Relaxed structures: Al0.25Ga0.75N/Al0.0625Ga0.9375N on GaN(0001)

Each layer is strained to the substrate's lattice, and an alloy is one quasirandom cell.

A superlattice of the two layers (Al8Ga40N48), relaxed in r2SCAN:
96
Lattice="6.364 0 0 -3.182 5.5114 0 0 0 30.8524" pbc="T T T"
N 1.549 0.939 0.668
N 4.813 0.94 0.665
N -0.001 3.629 0.659
N 3.182 3.677 0.651
Al -0.002 1.84 1.285
Ga 3.183 1.836 1.268
Ga -1.588 4.591 1.281
Ga 1.586 4.593 1.277
N 3.183 1.838 3.211
N -0.003 1.878 3.186
N -1.559 4.572 3.239
N 1.556 4.575 3.23
Ga 1.586 0.923 3.832
Ga 4.775 0.92 3.841
Al 0.002 3.67 3.828
Ga 3.178 3.674 3.848
N 0.038 3.693 5.722
N 1.626 0.941 5.78
N 4.739 0.9 5.799
N 3.147 3.654 5.807
Ga 0 1.844 6.375
Al 3.185 1.838 6.384
Ga -1.583 4.59 6.374
Al 1.586 4.592 6.371
N 0 1.84 8.318
N 3.183 1.835 8.278
N -1.586 4.593 8.324
N 1.587 4.594 8.267
Ga 1.594 0.923 8.945
Ga 4.772 0.915 8.937
Ga 0.007 3.676 8.946
Ga 3.176 3.673 8.929
N 1.556 0.939 10.904
N 4.809 0.936 10.899
N 0.003 3.635 10.898
N 3.18 3.676 10.882
Al 0 1.84 11.509
Ga 3.183 1.835 11.509
Ga -1.586 4.593 11.514
Ga 1.587 4.593 11.52
N 0 1.88 13.409
N 3.183 1.835 13.455
N -1.553 4.574 13.473
N 1.554 4.575 13.477
Ga 1.581 0.924 14.074
Ga 4.784 0.924 14.076
Al 0 3.664 14.072
Ga 3.183 3.677 14.076
N 1.553 0.938 16.032
N 4.811 0.938 16.033
N 0 3.627 15.976
N 3.182 3.673 16.02
Al 0 1.842 16.634
Ga 3.182 1.833 16.642
Ga -1.582 4.588 16.633
Ga 1.582 4.588 16.633
N 0 1.84 18.532
N 3.182 1.836 18.592
N -1.588 4.591 18.587
N 1.587 4.591 18.586
Ga 1.584 0.922 19.211
Ga 4.78 0.921 19.21
Ga 0 3.667 19.217
Ga 3.182 3.675 19.218
N 1.588 0.919 21.167
N 4.775 0.919 21.167
N 0 3.671 21.171
N 3.182 3.675 21.174
Ga 0 1.836 21.808
Ga 3.182 1.835 21.803
Ga -1.59 4.594 21.806
Ga 1.589 4.594 21.806
N -0.001 1.837 23.76
N 3.181 1.834 23.763
N -1.589 4.594 23.765
N 1.588 4.594 23.765
Ga 1.588 0.92 24.404
Ga 4.774 0.92 24.405
Ga -0.001 3.671 24.404
Ga 3.181 3.674 24.395
N 3.181 3.674 26.348
N 1.556 0.939 26.364
N 4.807 0.939 26.365
N -0.001 3.634 26.364
Al 0 1.837 26.97
Ga 3.181 1.834 26.982
Ga -1.589 4.594 26.979
Ga 1.588 4.594 26.98
N 0 1.837 28.865
N 3.181 1.834 28.936
N -1.589 4.595 28.932
N 1.588 4.594 28.932
Ga 1.579 0.924 29.559
Ga 4.784 0.924 29.557
Ga -0.001 3.662 29.555
Ga 3.182 3.676 29.557

A superlattice of the two layers (Al8Ga40N48), relaxed in r2SCAN:
96
Lattice="6.364 0 0 -3.182 5.5114 0 0 0 30.8524" pbc="T T T"
N 3.182 1.837 0.641
N -0.004 1.875 0.673
N -1.559 4.569 0.67
N 1.554 4.572 0.661
Ga 1.592 0.917 1.276
Ga 4.768 0.914 1.284
Al 0.001 3.675 1.275
Ga 3.177 3.672 1.283
N 1.628 0.939 3.224
N 4.736 0.898 3.243
N 0.036 3.696 3.168
N 3.147 3.653 3.246
Ga 0 1.844 3.816
Al 3.184 1.837 3.828
Ga -1.584 4.59 3.822
Al 1.586 4.591 3.816
N 3.182 1.834 5.723
N 1.586 4.593 5.712
N 0.001 1.84 5.761
N -1.586 4.593 5.771
Ga 1.593 0.923 6.394
Ga 4.772 0.915 6.38
Ga 0.007 3.675 6.395
Ga 3.175 3.673 6.37
N 4.81 0.936 8.342
N 0.002 3.634 8.348
N 3.18 3.677 8.322
N 1.555 0.939 8.354
Ga 3.185 1.837 8.949
Al -0.001 1.84 8.96
Ga -1.589 4.591 8.963
Ga 1.589 4.593 8.964
N 3.185 1.84 10.893
N -0.003 1.879 10.864
N -1.558 4.572 10.922
N 1.558 4.575 10.916
Ga 1.586 0.924 11.514
Ga 4.778 0.921 11.524
Al 0.003 3.67 11.513
Ga 3.18 3.675 11.534
N 0.039 3.693 13.409
N 1.626 0.942 13.465
N 4.741 0.901 13.485
N 3.149 3.655 13.492
Ga 0.002 1.845 14.07
Al 3.186 1.839 14.068
Ga -1.582 4.591 14.064
Al 1.588 4.591 14.057
N 0.003 1.841 16.016
N 3.184 1.838 15.96
N -1.585 4.593 16.012
N 1.59 4.592 15.953
Ga 1.6 0.923 16.633
Ga 4.769 0.915 16.621
Ga 0.009 3.68 16.639
Ga 3.177 3.673 16.619
N 1.595 0.92 18.586
N 4.771 0.917 18.577
N 0.004 3.677 18.589
N 3.18 3.674 18.58
Ga 0 1.836 19.214
Ga 3.184 1.837 19.221
Ga -1.591 4.594 19.218
Ga 1.592 4.595 19.223
N -0.001 1.836 21.166
N 3.183 1.835 21.177
N -1.59 4.594 21.175
N 1.589 4.595 21.178
Ga 1.588 0.92 21.812
Ga 4.776 0.921 21.815
Ga -0.001 3.67 21.812
Ga 3.182 3.674 21.804
N 1.555 0.939 23.772
N 4.807 0.939 23.775
N -0.001 3.633 23.772
N 3.181 3.673 23.754
Al -0.001 1.836 24.383
Ga 3.18 1.835 24.389
Ga -1.591 4.594 24.385
Ga 1.589 4.593 24.385
N -0.001 1.836 26.281
N 3.18 1.836 26.343
N -1.593 4.593 26.338
N 1.589 4.592 26.337
Ga 1.581 0.921 26.965
Ga 4.78 0.921 26.962
Ga -0.002 3.666 26.958
Ga 3.181 3.676 26.972
N 1.584 0.917 28.923
N 4.776 0.918 28.919
N -0.003 3.67 28.912
N 3.18 3.676 28.926
Ga 3.181 1.836 29.547
Ga -0.003 1.839 29.565
Ga -1.59 4.589 29.559
Ga 1.586 4.591 29.555
